Relaxed structures from a DFT study of interstitial H near the interface of pseudomorphic Al0.25Ga0.75N on GaN(0001)

They can include metastable forms and reference structures, such as a clean host or a free molecule. Learned potentials proposed many of the starting structures, and made any amorphous part.

A periodic cell (Al20Ga140HN160, charge +1), relaxed in r2SCAN:
321
Lattice="12.7344 0 0 0 11.0283 0 0 0 25.7721" pbc="T T T"
N -0.001 1.838 0.709
N 3.183 1.836 0.663
N 6.367 1.839 0.708
N 9.55 1.836 0.663
N 1.59 4.593 0.71
N 4.776 4.593 0.71
N 7.957 4.593 0.71
N 11.143 4.593 0.71
N -0.001 7.351 0.665
N 3.183 7.353 0.71
N 6.367 7.351 0.665
N 9.55 7.353 0.71
N 1.592 10.107 0.71
N 4.773 10.107 0.709
N 7.96 10.107 0.709
N 11.141 10.107 0.71
Ga 1.596 0.921 1.337
Ga 4.77 0.921 1.335
Ga 7.963 0.921 1.335
Ga 11.136 0.921 1.337
Ga -0.001 3.675 1.348
Ga 3.183 3.668 1.336
Ga 6.366 3.674 1.348
Ga 9.55 3.668 1.336
Ga 1.586 6.435 1.337
Ga 4.78 6.435 1.336
Ga 7.953 6.435 1.336
Ga 11.147 6.435 1.337
Ga -0.001 9.183 1.337
Ga 3.183 9.189 1.348
Ga 6.366 9.183 1.336
Ga 9.55 9.189 1.348
N 1.593 0.92 3.29
N 4.773 0.92 3.289
N 7.96 0.92 3.289
N 11.14 0.92 3.29
N -0.001 3.676 3.298
N 3.183 3.674 3.29
N 6.366 3.676 3.297
N 9.55 3.674 3.29
N 1.589 6.434 3.291
N 4.776 6.434 3.29
N 7.956 6.434 3.29
N 11.144 6.434 3.291
N -0.001 9.188 3.291
N 3.183 9.19 3.298
N 6.366 9.188 3.29
N 9.55 9.19 3.298
Ga -0.001 1.837 3.926
Ga 3.183 1.838 3.929
Ga 6.367 1.837 3.926
Ga 9.55 1.838 3.929
Ga 1.592 4.596 3.926
Ga 4.774 4.596 3.926
Ga 7.959 4.596 3.926
Ga 11.141 4.596 3.926
Ga -0.001 7.352 3.93
Ga 3.183 7.351 3.926
Ga 6.367 7.352 3.929
Ga 9.55 7.351 3.926
Ga 1.59 10.11 3.927
Ga 4.776 10.11 3.926
Ga 7.957 10.11 3.926
Ga 11.143 10.11 3.927
N -0.001 1.839 5.882
N 3.183 1.839 5.883
N 6.367 1.839 5.882
N 9.55 1.839 5.883
N 1.592 4.596 5.883
N 4.775 4.596 5.881
N 7.959 4.596 5.881
N 11.142 4.596 5.883
N -0.001 7.354 5.885
N 3.183 7.353 5.882
N 6.367 7.354 5.883
N 9.55 7.353 5.882
N 1.591 10.111 5.883
N 4.776 10.111 5.881
N 7.958 10.111 5.881
N 11.142 10.111 5.883
Ga 1.591 0.921 6.514
Ga 4.775 0.92 6.515
Ga 7.958 0.92 6.515
Ga 11.142 0.921 6.514
Ga -0.001 3.677 6.514
Ga 3.184 3.678 6.514
Ga 6.367 3.677 6.514
Ga 9.549 3.678 6.514
Ga 1.592 6.434 6.515
Ga 4.775 6.434 6.514
Ga 7.958 6.434 6.514
Ga 11.141 6.434 6.515
Ga -0.001 9.192 6.515
Ga 3.184 9.192 6.513
Ga 6.367 9.192 6.514
Ga 9.549 9.192 6.513
N 1.591 0.923 8.472
N 4.775 0.921 8.472
N 7.958 0.921 8.472
N 11.142 0.923 8.472
N -0.001 3.678 8.474
N 3.184 3.678 8.472
N 6.367 3.678 8.474
N 9.549 3.678 8.472
N 1.592 6.435 8.474
N 4.776 6.435 8.471
N 7.958 6.435 8.471
N 11.142 6.435 8.474
N -0.001 9.194 8.474
N 3.184 9.193 8.473
N 6.367 9.192 8.471
N 9.549 9.193 8.473
Ga -0.001 1.839 9.104
Ga 3.184 1.841 9.101
Ga 6.367 1.839 9.104
Ga 9.549 1.841 9.101
Ga 1.593 4.596 9.101
Ga 4.775 4.598 9.103
Ga 7.959 4.598 9.103
Ga 11.14 4.596 9.101
Ga -0.001 7.355 9.099
Ga 3.186 7.354 9.099
Ga 6.367 7.355 9.101
Ga 9.547 7.354 9.099
Ga 1.593 10.114 9.099
Ga 4.777 10.113 9.103
Ga 7.956 10.113 9.103
Ga 11.14 10.114 9.099
N 0 1.84 11.066
N 3.185 1.841 11.059
N 6.367 1.838 11.063
N 9.549 1.841 11.059
N 1.595 4.596 11.063
N 4.774 4.599 11.064
N 7.96 4.599 11.063
N 11.139 4.596 11.063
N 0 7.357 11.064
N 3.188 7.354 11.06
N 6.367 7.355 11.058
N 9.546 7.354 11.06
N 1.594 10.118 11.06
N 4.778 10.114 11.063
N 7.955 10.114 11.063
N 11.14 10.117 11.06
Ga 1.595 0.927 11.694
Ga 4.775 0.923 11.696
Ga 7.958 0.923 11.696
Ga 11.139 0.927 11.694
Ga -0.001 3.68 11.686
Ga 3.187 3.676 11.695
Ga 6.367 3.678 11.685
Ga 9.547 3.676 11.695
Ga 1.599 6.433 11.678
Ga 4.779 6.436 11.694
Ga 7.954 6.436 11.694
Ga 11.134 6.434 11.678
Ga 0 9.205 11.67
Ga 3.187 9.194 11.681
Ga 6.367 9.191 11.695
Ga 9.547 9.194 11.681
N -0.001 3.684 13.644
N 6.367 3.678 13.637
N 1.564 6.458 13.649
N 11.169 6.458 13.649
N -0.001 9.183 13.646
N 3.185 9.193 13.636
N 9.549 9.193 13.636
N 1.623 0.943 13.662
N 4.744 0.939 13.66
N 7.989 0.94 13.66
N 11.111 0.943 13.662
N 3.185 3.643 13.662
N 9.549 3.643 13.663
N 4.807 6.452 13.66
N 7.927 6.452 13.66
N 6.367 9.157 13.66
Al 0 7.388 14.136
Ga 0 1.843 14.272
Al 3.187 1.84 14.259
Ga 6.367 1.84 14.273
Al 9.547 1.84 14.259
Ga 1.6 4.597 14.264
Ga 4.779 4.597 14.274
Ga 7.955 4.597 14.274
Ga 11.134 4.597 14.264
Ga 3.19 7.356 14.263
Al 6.367 7.356 14.258
Ga 9.543 7.356 14.263
Ga 1.6 10.118 14.258
Ga 4.779 10.114 14.272
Ga 7.955 10.114 14.272
Ga 11.133 10.118 14.258
H 0 6.212 15.844
N 0 7.214 16.093
N 3.181 1.83 16.157
N 9.553 1.83 16.157
N 0 1.872 16.235
N 6.367 1.873 16.233
N 1.561 4.592 16.239
N 4.805 4.575 16.235
N 7.928 4.575 16.235
N 11.172 4.592 16.239
N 3.213 7.396 16.229
N 6.367 7.356 16.155
N 9.521 7.396 16.229
N 1.617 10.066 16.226
N 4.745 10.094 16.232
N 7.989 10.094 16.232
N 11.116 10.066 16.226
Ga 1.6 0.925 16.841
Ga 4.774 0.922 16.841
Ga 7.96 0.922 16.841
Ga 11.134 0.925 16.841
Al -0.001 3.671 16.848
Ga 3.191 3.656 16.841
Al 6.367 3.671 16.837
Ga 9.542 3.655 16.841
Ga 4.806 6.431 16.844
Ga 7.927 6.431 16.844
Al 3.199 9.193 16.84
Ga 6.367 9.186 16.841
Al 9.534 9.193 16.84
Ga 1.728 6.414 16.916
Ga 11.005 6.414 16.916
Ga -0.001 9.263 16.87
N -0.001 3.672 18.733
N 6.366 3.673 18.727
N 3.185 9.184 18.728
N 9.548 9.184 18.728
N 1.623 0.927 18.793
N 4.742 0.935 18.795
N 7.991 0.935 18.795
N 11.11 0.927 18.793
N 3.182 3.632 18.795
N 9.551 3.632 18.795
N 1.569 6.448 18.822
N 4.809 6.448 18.798
N 7.924 6.448 18.798
N 11.164 6.449 18.822
N -0.001 9.129 18.782
N 6.367 9.148 18.796
Ga -0.001 1.835 19.41
Al 3.185 1.831 19.406
Ga 6.367 1.842 19.408
Al 9.549 1.831 19.406
Ga 1.588 4.573 19.424
Ga 4.782 4.586 19.41
Ga 7.951 4.586 19.41
Ga 11.145 4.573 19.424
Al 0 7.338 19.417
Al 6.367 7.35 19.41
Ga 3.202 7.364 19.432
Ga 9.531 7.364 19.432
Ga 1.608 10.099 19.414
Ga 4.774 10.106 19.41
Ga 7.959 10.106 19.41
Ga 11.125 10.099 19.414
N 3.182 1.833 21.29
N 9.552 1.833 21.29
N 0 7.347 21.293
N 6.367 7.349 21.294
N -0.001 1.871 21.36
N 6.367 1.873 21.361
N 1.558 4.571 21.368
N 4.807 4.572 21.362
N 7.926 4.572 21.362
N 11.175 4.571 21.368
N 3.186 7.387 21.373
N 9.548 7.387 21.373
N 1.622 10.083 21.359
N 4.742 10.087 21.361
N 7.992 10.087 21.361
N 11.111 10.083 21.359
Ga 1.598 0.919 21.974
Ga 4.769 0.92 21.972
Ga 7.964 0.92 21.972
Ga 11.135 0.919 21.974
Al -0.001 3.67 21.978
Ga 3.185 3.662 21.976
Al 6.366 3.672 21.973
Ga 9.547 3.662 21.976
Ga 1.586 6.432 21.979
Ga 4.785 6.431 21.979
Ga 7.948 6.431 21.979
Ga 11.147 6.432 21.979
Ga -0.001 9.177 21.978
Al 3.185 9.189 21.978
Ga 6.367 9.179 21.974
Al 9.548 9.189 21.978
N 1.626 0.935 23.924
N 4.74 0.937 23.924
N 7.993 0.937 23.924
N 11.107 0.935 23.923
N 3.183 3.633 23.926
N 9.55 3.633 23.926
N -0.001 3.672 23.864
N 6.366 3.674 23.861
N 7.923 6.45 23.928
N 1.556 6.45 23.927
N 4.81 6.45 23.928
N 11.177 6.45 23.927
N -0.001 9.147 23.926
N 6.366 9.148 23.925
N 3.182 9.189 23.864
N 9.55 9.189 23.864
Ga -0.001 1.839 24.534
Al 3.183 1.835 24.541
Ga 6.367 1.84 24.532
Al 9.55 1.835 24.541
Ga 1.587 4.589 24.534
Ga 4.779 4.589 24.534
Ga 7.954 4.589 24.534
Ga 11.145 4.589 24.534
Al -0.001 7.349 24.544
Ga 3.183 7.355 24.534
Al 6.367 7.35 24.543
Ga 9.55 7.355 24.534
Ga 1.595 10.105 24.535
Ga 4.771 10.105 24.533
Ga 7.962 10.105 24.533
Ga 11.138 10.105 24.535

A periodic cell (Al20Ga140HN160, charge +1), relaxed in r2SCAN:
321
Lattice="12.7344 0 0 0 11.0283 0 0 0 25.7721" pbc="T T T"
N -0.001 1.841 0.715
N 3.183 1.839 0.669
N 6.367 1.84 0.714
N 9.55 1.839 0.669
N 1.589 4.595 0.716
N 4.776 4.595 0.715
N 7.957 4.595 0.714
N 11.143 4.595 0.715
N -0.001 7.353 0.67
N 3.183 7.354 0.716
N 6.366 7.353 0.669
N 9.55 7.354 0.714
N 1.593 10.108 0.715
N 4.773 10.109 0.715
N 7.96 10.109 0.714
N 11.14 10.109 0.715
Ga 1.596 0.923 1.338
Ga 4.77 0.923 1.337
Ga 7.963 0.922 1.338
Ga 11.136 0.923 1.338
Ga 3.183 3.671 1.338
Ga 6.367 3.676 1.349
Ga 9.55 3.671 1.338
Ga 1.586 6.437 1.339
Ga 4.78 6.437 1.338
Ga 7.953 6.437 1.338
Ga 11.147 6.437 1.338
Ga -0.001 9.185 1.338
Ga 6.367 9.185 1.337
Ga 9.55 9.191 1.349
Ga -0.001 3.677 1.35
Ga 3.183 9.191 1.35
N 1.594 0.922 3.294
N 4.774 0.922 3.294
N 7.962 0.922 3.294
N 11.141 0.922 3.294
N 0.001 3.678 3.303
N 3.184 3.675 3.295
N 6.368 3.677 3.301
N 9.551 3.675 3.294
N 1.59 6.436 3.296
N 4.778 6.436 3.295
N 7.958 6.435 3.294
N 11.145 6.436 3.295
N 0 9.19 3.295
N 3.184 9.192 3.303
N 6.368 9.19 3.294
N 9.551 9.192 3.301
Ga 0 1.838 3.927
Ga 3.185 1.839 3.93
Ga 6.368 1.839 3.927
Ga 9.551 1.84 3.932
Ga 1.593 4.597 3.928
Ga 4.776 4.596 3.926
Ga 7.961 4.597 3.928
Ga 11.142 4.597 3.927
Ga 0 7.354 3.931
Ga 3.185 7.353 3.928
Ga 6.369 7.354 3.93
Ga 9.551 7.353 3.927
Ga 1.591 10.112 3.926
Ga 4.778 10.112 3.926
Ga 7.959 10.112 3.928
Ga 11.143 10.112 3.927
N 0.001 1.84 5.886
N 3.186 1.839 5.887
N 6.37 1.84 5.886
N 9.552 1.841 5.888
N 1.594 4.598 5.889
N 4.779 4.596 5.884
N 7.962 4.598 5.886
N 11.144 4.597 5.886
N 0.002 7.355 5.89
N 3.187 7.355 5.888
N 6.371 7.355 5.886
N 9.553 7.355 5.885
N 1.593 10.113 5.884
N 4.779 10.113 5.884
N 7.961 10.112 5.886
N 11.143 10.113 5.885
Ga 1.593 0.922 6.516
Ga 4.779 0.922 6.516
Ga 7.961 0.921 6.517
Ga 11.144 0.922 6.517
Ga 0 3.678 6.514
Ga 3.188 3.677 6.513
Ga 6.371 3.678 6.516
Ga 9.553 3.679 6.518
Ga 1.594 6.436 6.514
Ga 4.781 6.434 6.51
Ga 7.962 6.435 6.516
Ga 11.142 6.435 6.514
Ga 0.001 9.196 6.512
Ga 3.186 9.197 6.51
Ga 6.37 9.193 6.516
Ga 9.552 9.193 6.516
N 1.594 0.923 8.476
N 4.78 0.923 8.475
N 7.962 0.922 8.476
N 11.144 0.923 8.477
N 0.001 3.678 8.478
N 3.19 3.676 8.473
N 6.372 3.678 8.478
N 9.555 3.68 8.478
N 1.596 6.438 8.482
N 4.785 6.433 8.47
N 7.964 6.435 8.476
N 11.142 6.435 8.475
N 0.001 9.199 8.472
N 3.187 9.201 8.473
N 6.37 9.193 8.476
N 9.553 9.193 8.478
Ga 0.001 1.838 9.106
Ga 3.188 1.838 9.103
Ga 6.372 1.839 9.107
Ga 9.552 1.842 9.106
Ga 1.598 4.589 9.089
Ga 4.781 4.596 9.102
Ga 7.965 4.598 9.107
Ga 11.144 4.599 9.108
Ga 3.202 7.362 9.075
Ga 6.375 7.356 9.101
Ga 9.552 7.356 9.106
Ga 12.727 7.363 9.086
Ga 1.592 10.115 9.103
Ga 4.783 10.116 9.104
Ga 7.96 10.114 9.108
Ga 11.142 10.116 9.107
N 3.217 7.369 11.048
N 0.004 1.839 11.07
N 3.187 1.84 11.063
N 6.37 1.837 11.068
N 9.553 1.843 11.064
N 1.604 4.601 11.062
N 4.779 4.596 11.066
N 7.967 4.598 11.068
N 11.149 4.602 11.074
N 0.002 7.364 11.053
N 6.375 7.354 11.061
N 9.554 7.355 11.068
N 1.59 10.114 11.067
N 4.781 10.114 11.067
N 7.958 10.114 11.068
N 11.145 10.116 11.068
Ga 1.626 6.465 11.551
Ga 1.596 0.924 11.703
Ga 4.78 0.923 11.7
Ga 7.963 0.922 11.704
Ga 11.139 0.926 11.701
Ga 0.005 3.674 11.685
Ga 3.193 3.673 11.694
Ga 6.376 3.675 11.691
Ga 9.555 3.677 11.705
Ga 4.794 6.43 11.687
Ga 7.963 6.434 11.701
Ga 11.14 6.442 11.697
Ga 3.187 9.206 11.678
Ga 6.371 9.191 11.701
Ga 9.55 9.196 11.693
Ga 12.732 9.202 11.7
H 0.629 5.835 13.295
N 0.016 3.689 13.649
N 6.373 3.671 13.642
N 1.434 6.397 13.619
N 3.159 9.171 13.634
N 9.545 9.192 13.643
N 1.624 0.94 13.667
N 4.748 0.921 13.664
N 7.99 0.936 13.666
N 11.107 0.949 13.664
N 3.211 3.617 13.664
N 9.557 3.646 13.668
N 4.791 6.438 13.657
N 7.922 6.446 13.664
N 11.177 6.461 13.671
N 6.36 9.146 13.664
N 12.72 9.186 13.667
Al 3.197 1.811 14.276
Ga 6.37 1.831 14.287
Al 9.545 1.843 14.274
Ga 12.727 1.831 14.288
Ga 4.794 4.579 14.293
Ga 7.962 4.592 14.288
Ga 11.137 4.595 14.301
Al 6.371 7.349 14.271
Ga 3.256 7.384 14.305
Ga 9.534 7.356 14.287
Al 12.655 7.443 14.329
Ga 1.581 10.121 14.293
Ga 4.777 10.103 14.284
Ga 7.952 10.11 14.286
Ga 11.12 10.132 14.29
Ga 1.647 4.452 14.37
N 3.182 1.834 16.167
N 9.546 1.839 16.166
N 6.362 1.869 16.24
N 12.731 1.874 16.241
N 4.804 4.572 16.243
N 7.925 4.575 16.241
N 11.173 4.579 16.248
N 6.354 7.346 16.161
N 3.161 7.374 16.221
N 9.543 7.387 16.24
N 12.723 7.363 16.188
N 1.615 10.092 16.242
N 4.733 10.081 16.236
N 7.981 10.088 16.239
N 11.103 10.094 16.243
N 1.566 4.564 16.274
Al 6.369 3.67 16.849
Al 3.171 9.192 16.848
Al 9.541 9.19 16.848
Ga 1.594 0.924 16.857
Ga 4.768 0.914 16.853
Ga 7.961 0.92 16.852
Ga 11.128 0.925 16.856
Ga 3.2 3.652 16.88
Ga 9.544 3.667 16.856
Al 12.721 3.667 16.865
Ga 1.568 6.433 16.863
Ga 4.78 6.426 16.857
Ga 7.945 6.433 16.852
Ga 11.131 6.435 16.866
Ga 6.361 9.179 16.851
Ga 12.724 9.201 16.871
N 6.363 3.674 18.736
N 12.729 3.674 18.745
N 3.176 9.183 18.731
N 9.545 9.189 18.735
N 1.621 0.936 18.807
N 4.738 0.933 18.804
N 7.988 0.936 18.804
N 11.105 0.938 18.806
N 3.183 3.633 18.818
N 9.546 3.637 18.806
N 1.552 6.449 18.805
N 4.8 6.45 18.802
N 7.919 6.45 18.803
N 11.169 6.451 18.811
N 6.361 9.149 18.801
N 12.728 9.154 18.814
Al 3.181 1.831 19.421
Ga 6.364 1.841 19.416
Al 9.546 1.837 19.415
Ga 12.73 1.841 19.422
Ga 1.581 4.588 19.423
Ga 4.782 4.589 19.423
Ga 7.949 4.59 19.417
Ga 11.142 4.59 19.423
Ga 3.178 7.356 19.422
Al 6.362 7.351 19.413
Ga 9.542 7.359 19.419
Al 12.727 7.352 19.419
Ga 1.594 10.105 19.421
Ga 4.765 10.101 19.415
Ga 7.959 10.104 19.415
Ga 11.127 10.107 19.421
N 3.181 1.835 21.303
N 9.547 1.837 21.3
N 6.362 7.35 21.298
N 12.731 7.351 21.302
N 6.363 1.874 21.369
N 12.731 1.874 21.373
N 1.556 4.575 21.372
N 4.806 4.576 21.372
N 7.923 4.575 21.369
N 11.172 4.575 21.373
N 3.179 7.388 21.37
N 9.546 7.389 21.37
N 1.622 10.089 21.371
N 4.738 10.087 21.367
N 7.987 10.089 21.368
N 11.105 10.089 21.372
Ga 1.595 0.921 21.982
Ga 4.766 0.92 21.979
Ga 7.962 0.921 21.977
Ga 11.131 0.922 21.98
Ga 3.181 3.666 21.98
Al 6.365 3.674 21.979
Ga 9.546 3.667 21.979
Al 12.731 3.675 21.981
Ga 1.581 6.436 21.982
Ga 4.779 6.436 21.98
Ga 7.948 6.436 21.978
Ga 11.145 6.436 21.98
Al 3.18 9.189 21.98
Ga 6.363 9.181 21.977
Al 9.546 9.189 21.979
Ga 12.73 9.182 21.98
N 1.624 0.938 23.933
N 4.739 0.938 23.931
N 7.992 0.939 23.93
N 11.105 0.939 23.932
N 3.182 3.635 23.932
N 9.548 3.636 23.932
N 6.365 3.675 23.868
N 12.732 3.676 23.87
N 1.555 6.453 23.933
N 4.808 6.453 23.932
N 7.921 6.453 23.931
N 11.175 6.453 23.932
N 6.364 9.149 23.93
N 12.732 9.15 23.932
N 3.181 9.189 23.869
N 9.548 9.19 23.868
Al 3.182 1.837 24.545
Ga 6.365 1.842 24.535
Al 9.548 1.838 24.544
Ga 12.732 1.842 24.537
Ga 1.586 4.592 24.537
Ga 4.778 4.592 24.536
Ga 7.953 4.593 24.536
Ga 11.144 4.593 24.536
Ga 3.182 7.356 24.537
Al 6.365 7.352 24.544
Ga 9.548 7.356 24.536
Al 12.732 7.352 24.545
Ga 1.593 10.106 24.537
Ga 4.77 10.106 24.536
Ga 7.96 10.107 24.535
Ga 11.136 10.107 24.536

A periodic cell (Al20Ga140HN160, charge +1), relaxed in r2SCAN:
321
Lattice="12.7344 0 0 0 11.0283 0 0 0 25.7721" pbc="T T T"
N 0 1.844 0.716
N 3.184 1.842 0.67
N 6.367 1.844 0.714
N 9.55 1.842 0.67
N 1.59 4.598 0.716
N 4.777 4.598 0.715
N 7.957 4.598 0.715
N 11.144 4.598 0.716
N 0 7.356 0.67
N 3.183 7.357 0.715
N 6.367 7.356 0.669
N 9.55 7.358 0.715
N 1.593 10.112 0.715
N 4.774 10.112 0.714
N 7.96 10.112 0.715
N 11.14 10.112 0.716
Ga 1.597 0.926 1.339
Ga 4.771 0.925 1.338
Ga 7.964 0.926 1.338
Ga 11.137 0.926 1.339
Ga 3.184 3.674 1.339
Ga 6.367 3.68 1.35
Ga 9.55 3.674 1.339
Ga 1.587 6.44 1.339
Ga 4.781 6.44 1.338
Ga 7.953 6.44 1.338
Ga 11.147 6.44 1.339
Ga 0 9.188 1.338
Ga 3.184 9.194 1.349
Ga 6.367 9.188 1.338
Ga 0 3.68 1.351
Ga 9.55 9.194 1.35
N 1.595 0.924 3.295
N 4.775 0.924 3.294
N 7.962 0.924 3.295
N 11.142 0.925 3.296
N 0.001 3.681 3.304
N 3.185 3.679 3.295
N 6.369 3.68 3.302
N 9.552 3.679 3.296
N 1.591 6.439 3.296
N 4.779 6.439 3.294
N 7.958 6.439 3.295
N 11.145 6.439 3.296
N 0.001 9.193 3.294
N 3.185 9.195 3.301
N 6.368 9.193 3.295
N 9.551 9.195 3.302
Ga 0.001 1.841 3.928
Ga 3.186 1.842 3.93
Ga 6.369 1.841 3.928
Ga 9.551 1.842 3.931
Ga 1.594 4.6 3.928
Ga 4.777 4.601 3.927
Ga 7.961 4.601 3.928
Ga 11.143 4.6 3.929
Ga 0.001 7.357 3.93
Ga 3.186 7.356 3.926
Ga 6.369 7.357 3.932
Ga 9.551 7.356 3.928
Ga 1.593 10.114 3.927
Ga 4.778 10.114 3.928
Ga 7.959 10.114 3.929
Ga 11.144 10.114 3.928
N 0.003 1.843 5.889
N 3.188 1.842 5.886
N 6.371 1.843 5.887
N 9.553 1.843 5.888
N 1.596 4.601 5.888
N 4.78 4.601 5.885
N 7.962 4.601 5.886
N 11.145 4.601 5.889
N 0.002 7.359 5.886
N 3.188 7.358 5.885
N 6.37 7.358 5.888
N 9.552 7.358 5.886
N 1.594 10.114 5.885
N 4.779 10.115 5.886
N 7.961 10.115 5.887
N 11.145 10.114 5.886
Ga 1.597 0.922 6.513
Ga 4.78 0.923 6.517
Ga 7.961 0.924 6.519
Ga 11.143 0.923 6.515
Ga 0.003 3.682 6.514
Ga 3.191 3.68 6.511
Ga 6.371 3.681 6.517
Ga 9.551 3.681 6.515
Ga 1.595 6.443 6.51
Ga 4.778 6.439 6.516
Ga 7.961 6.439 6.517
Ga 11.143 6.441 6.513
Ga 0.002 9.197 6.516
Ga 3.187 9.196 6.516
Ga 6.37 9.196 6.518
Ga 9.552 9.196 6.517
N 1.599 0.922 8.473
N 4.781 0.924 8.476
N 7.964 0.926 8.478
N 11.144 0.923 8.476
N 0.006 3.683 8.484
N 3.194 3.679 8.47
N 6.372 3.681 8.479
N 9.552 3.681 8.476
N 1.596 6.446 8.47
N 4.779 6.438 8.476
N 7.962 6.439 8.477
N 11.144 6.444 8.473
N 0.003 9.198 8.476
N 3.188 9.197 8.478
N 6.371 9.196 8.477
N 9.553 9.197 8.479
Ga 0.006 1.832 9.089
Ga 3.191 1.841 9.101
Ga 6.372 1.842 9.108
Ga 9.554 1.844 9.107
Ga 1.612 4.61 9.075
Ga 4.783 4.602 9.104
Ga 7.962 4.603 9.107
Ga 11.137 4.609 9.089
Ga 0.002 7.361 9.101
Ga 3.19 7.36 9.104
Ga 6.37 7.359 9.106
Ga 9.55 7.359 9.107
Ga 1.596 10.113 9.105
Ga 4.782 10.116 9.108
Ga 7.96 10.117 9.109
Ga 11.146 10.114 9.106
N 1.628 4.619 11.047
N 0.011 1.841 11.06
N 3.189 1.841 11.062
N 6.373 1.841 11.069
N 9.56 1.848 11.07
N 4.781 4.601 11.067
N 7.966 4.604 11.07
N 11.147 4.609 11.06
N 0.001 7.359 11.062
N 3.188 7.357 11.067
N 6.369 7.358 11.064
N 9.552 7.357 11.069
N 1.593 10.114 11.068
N 4.781 10.116 11.068
N 7.959 10.119 11.069
N 11.149 10.117 11.07
Ga 0.042 3.705 11.544
Ga 1.603 0.92 11.696
Ga 4.782 0.922 11.703
Ga 7.965 0.926 11.706
Ga 11.147 0.92 11.697
Ga 3.201 3.674 11.689
Ga 6.372 3.679 11.69
Ga 9.55 3.686 11.698
Ga 4.781 6.439 11.701
Ga 7.957 6.443 11.704
Ga 11.143 6.448 11.697
Ga 1.595 6.453 11.689
Ga 0.003 9.196 11.703
Ga 3.19 9.196 11.689
Ga 6.37 9.194 11.705
Ga 9.55 9.199 11.69
H 11.766 3.119 13.285
N 12.616 3.614 13.592
N 6.358 3.675 13.641
N 3.186 9.179 13.64
N 9.545 9.207 13.641
N 1.647 0.916 13.664
N 4.748 0.937 13.666
N 7.996 0.947 13.669
N 11.128 0.951 13.674
N 3.157 3.632 13.658
N 9.561 3.655 13.674
N 1.538 6.436 13.658
N 4.8 6.447 13.665
N 7.923 6.455 13.668
N 11.161 6.488 13.665
N 0.001 9.16 13.667
N 6.367 9.157 13.667
Al 3.195 1.827 14.277
Ga 6.369 1.838 14.288
Al 9.548 1.842 14.287
Ga 1.645 4.628 14.302
Ga 4.776 4.596 14.285
Ga 7.941 4.6 14.287
Ga 3.187 7.35 14.285
Al 6.361 7.356 14.273
Ga 9.526 7.382 14.29
Al 12.726 7.367 14.278
Ga 1.605 10.085 14.29
Ga 4.777 10.107 14.287
Ga 7.952 10.119 14.288
Ga 11.136 10.105 14.288
Ga 0.054 1.712 14.363
Ga 11.052 4.71 14.362
N 3.18 1.835 16.166
N 9.55 1.842 16.174
N 6.364 1.875 16.241
N 1.537 4.567 16.219
N 4.793 4.575 16.236
N 7.92 4.579 16.24
N 3.173 7.381 16.237
N 6.359 7.352 16.165
N 9.543 7.393 16.243
N 12.726 7.355 16.167
N 1.621 10.09 16.243
N 4.739 10.089 16.24
N 7.985 10.095 16.241
N 11.108 10.094 16.242
N 0.004 1.865 16.269
N 11.162 4.591 16.269
Al 6.359 3.676 16.847
Al 3.182 9.186 16.849
Ga 1.613 0.911 16.877
Ga 4.771 0.919 16.854
Ga 7.959 0.923 16.856
Ga 11.122 0.917 16.869
Ga 3.18 3.661 16.854
Ga 9.531 3.667 16.869
Al 12.721 3.673 16.858
Ga 1.574 6.442 16.855
Ga 4.776 6.436 16.851
Ga 7.944 6.44 16.854
Ga 11.14 6.461 16.877
Ga 6.363 9.183 16.852
Al 9.543 9.196 16.851
Ga 12.731 9.188 16.858
N 6.361 3.678 18.734
N 12.728 3.677 18.737
N 3.179 9.188 18.735
N 9.547 9.193 18.737
N 1.624 0.937 18.817
N 4.738 0.939 18.804
N 7.988 0.941 18.806
N 11.105 0.939 18.813
N 3.174 3.639 18.8
N 9.544 3.64 18.812
N 1.552 6.449 18.801
N 4.803 6.452 18.802
N 7.921 6.454 18.805
N 11.17 6.458 18.817
N 6.363 9.153 18.804
N 12.731 9.153 18.807
Al 3.183 1.839 19.419
Ga 6.363 1.847 19.417
Al 9.545 1.839 19.421
Ga 12.731 1.845 19.423
Ga 1.58 4.592 19.422
Ga 4.776 4.594 19.416
Ga 7.944 4.595 19.42
Ga 11.142 4.595 19.423
Ga 3.18 7.358 19.416
Al 6.362 7.354 19.413
Ga 9.542 7.364 19.422
Al 12.732 7.355 19.42
Ga 1.596 10.102 19.423
Ga 4.766 10.106 19.416
Ga 7.96 10.108 19.418
Ga 11.132 10.105 19.422
N 3.182 1.841 21.301
N 9.548 1.84 21.303
N 6.363 7.354 21.298
N 12.733 7.354 21.302
N 6.364 1.878 21.369
N 12.732 1.878 21.372
N 1.555 4.578 21.37
N 4.804 4.578 21.367
N 7.922 4.579 21.371
N 11.172 4.578 21.372
N 3.18 7.391 21.368
N 9.547 7.393 21.373
N 1.622 10.091 21.373
N 4.739 10.092 21.369
N 7.989 10.093 21.37
N 11.107 10.092 21.373
Ga 1.597 0.925 21.98
Ga 4.767 0.924 21.979
Ga 7.962 0.925 21.98
Ga 11.133 0.925 21.981
Ga 3.181 3.671 21.98
Al 6.363 3.678 21.979
Ga 9.546 3.671 21.981
Al 12.731 3.678 21.982
Ga 1.583 6.439 21.981
Ga 4.779 6.439 21.978
Ga 7.948 6.44 21.98
Ga 11.146 6.44 21.98
Al 3.182 9.191 21.979
Ga 6.364 9.184 21.978
Al 9.547 9.193 21.981
Ga 12.732 9.184 21.982
N 1.625 0.942 23.932
N 4.739 0.942 23.931
N 7.992 0.942 23.932
N 11.106 0.942 23.933
N 3.182 3.639 23.932
N 9.549 3.639 23.933
N 6.365 3.679 23.868
N 12.732 3.679 23.87
N 1.555 6.456 23.932
N 4.808 6.456 23.93
N 7.922 6.456 23.932
N 11.176 6.456 23.932
N 3.182 9.192 23.868
N 6.365 9.153 23.93
N 9.549 9.193 23.87
N 12.732 9.153 23.933
Al 3.183 1.841 24.545
Ga 6.365 1.846 24.536
Al 9.549 1.841 24.545
Ga 12.733 1.845 24.537
Ga 1.586 4.596 24.538
Ga 4.778 4.596 24.536
Ga 7.953 4.596 24.536
Ga 11.145 4.596 24.537
Ga 3.182 7.359 24.536
Al 6.365 7.355 24.544
Ga 9.549 7.36 24.537
Al 12.733 7.355 24.546
Ga 1.595 10.11 24.536
Ga 4.77 10.11 24.536
Ga 7.961 10.11 24.536
Ga 11.137 10.11 24.537
